Relaxed surfaces of RhGeTe (Pbca)

Miller indices refer to the conventional cell with roughly a = 6.4 Å, b = 6.4 Å, c = 11.4 Å. A slab's termination, or an adsorbate's site, needn't be the most stable one. Unless it was free, the lattice is the bulk crystal's, which may come from another functional.

A (001) slab with O added as an adsorbate (8 Ge, 1 O, 8 Rh and 8 Te atoms), relaxed in RPBE with the first 14 atoms held:
25
Lattice="6.4741 0 0 0 6.513 0 0 0 24.3077" pbc="T T F"
Te 2.513 0.061 5.853
Te 0.724 3.318 5.853
Rh 3.222 2.47 6.745
Rh 0.015 5.726 6.745
Ge 5.494 1.53 7.115
Ge 4.217 4.787 7.115
Ge 2.22 1.735 8.794
Ge 1.017 4.991 8.794
Rh 0.012 0.734 9.281
Rh 3.225 3.99 9.281
Te 5.715 3.24 10.011
Te 3.996 6.496 10.011
Te 2.478 3.24 11.796
Te 0.759 6.496 11.796
Rh 3.252 0.744 12.54
Rh 6.467 3.99 12.523
Ge 5.437 1.745 13.014
Ge 4.256 4.986 12.992
Ge 2.131 1.371 14.707
Ge 1.021 4.732 14.68
Rh 6.424 2.455 15.065
Rh 3.296 5.618 15.061
Te 5.822 0.018 15.965
O 2.873 2.081 16.26
Te 4.254 3.546 16.317

A (001) slab with O added as an adsorbate (8 Ge, 1 O, 8 Rh and 8 Te atoms), relaxed in RPBE with the first 14 atoms held:
25
Lattice="6.4741 0 0 0 6.513 0 0 0 24.3077" pbc="T T F"
Te 2.513 0.061 5.853
Te 0.724 3.318 5.853
Rh 3.222 2.47 6.745
Rh 0.015 5.726 6.745
Ge 5.494 1.53 7.115
Ge 4.217 4.787 7.115
Ge 2.22 1.735 8.794
Ge 1.017 4.991 8.794
Rh 0.012 0.734 9.281
Rh 3.225 3.99 9.281
Te 5.715 3.24 10.011
Te 3.996 6.496 10.011
Te 2.478 3.24 11.796
Te 0.759 6.496 11.796
Rh 3.223 0.72 12.549
Rh 6.47 3.988 12.519
Ge 5.43 1.723 12.975
Ge 4.272 4.972 13.071
Ge 2.214 1.689 14.746
Ge 0.991 4.782 14.691
Rh 6.391 2.478 15.025
Rh 3.324 5.661 15.177
Te 4.062 3.351 15.866
Te 5.827 0.044 15.989
O 2.558 0.682 16.208

A (001) slab (8 Ge, 8 Rh and 8 Te atoms), relaxed in RPBE with the first 14 atoms held:
24
Lattice="6.4741 0 0 0 6.513 0 0 0 24.3077" pbc="T T F"
Te 2.513 0.061 5.853
Te 0.724 3.318 5.853
Rh 3.222 2.47 6.745
Rh 0.015 5.726 6.745
Ge 5.494 1.53 7.115
Ge 4.217 4.787 7.115
Ge 2.22 1.735 8.794
Ge 1.017 4.991 8.794
Rh 0.012 0.734 9.281
Rh 3.225 3.99 9.281
Te 5.715 3.24 10.011
Te 3.996 6.496 10.011
Te 2.478 3.24 11.796
Te 0.759 6.496 11.796
Rh 3.244 0.734 12.525
Rh 6.466 3.991 12.525
Ge 5.455 1.734 13.015
Ge 4.254 4.99 13.014
Ge 2.258 1.515 14.697
Ge 0.979 4.771 14.697
Rh 6.461 2.457 15.06
Rh 3.25 5.713 15.06
Te 5.745 0.051 15.942
Te 3.964 3.307 15.943

A (001) slab with CO added as an adsorbate (1 C, 8 Ge, 1 O, 8 Rh and 8 Te atoms), relaxed in RPBE with the first 14 atoms held:
26
Lattice="6.4741 0 0 0 6.513 0 0 0 24.3077" pbc="T T F"
Te 2.513 0.061 5.853
Te 0.724 3.318 5.853
Rh 3.222 2.47 6.745
Rh 0.015 5.726 6.745
Ge 5.494 1.53 7.115
Ge 4.217 4.787 7.115
Ge 2.22 1.735 8.794
Ge 1.017 4.991 8.794
Rh 0.012 0.734 9.281
Rh 3.225 3.99 9.281
Te 5.715 3.24 10.011
Te 3.996 6.496 10.011
Te 2.478 3.24 11.796
Te 0.759 6.496 11.796
Rh 3.238 0.726 12.528
Rh 6.454 4.005 12.524
Ge 5.441 1.739 12.983
Ge 4.242 4.984 13.069
Ge 2.246 1.611 14.651
Ge 0.902 4.839 14.692
Rh 6.448 2.514 15.02
Rh 3.164 5.857 15.218
Te 5.729 0.128 15.911
Te 4.02 3.33 15.858
C 2.65 6.182 17.015
O 2.418 6.319 18.141
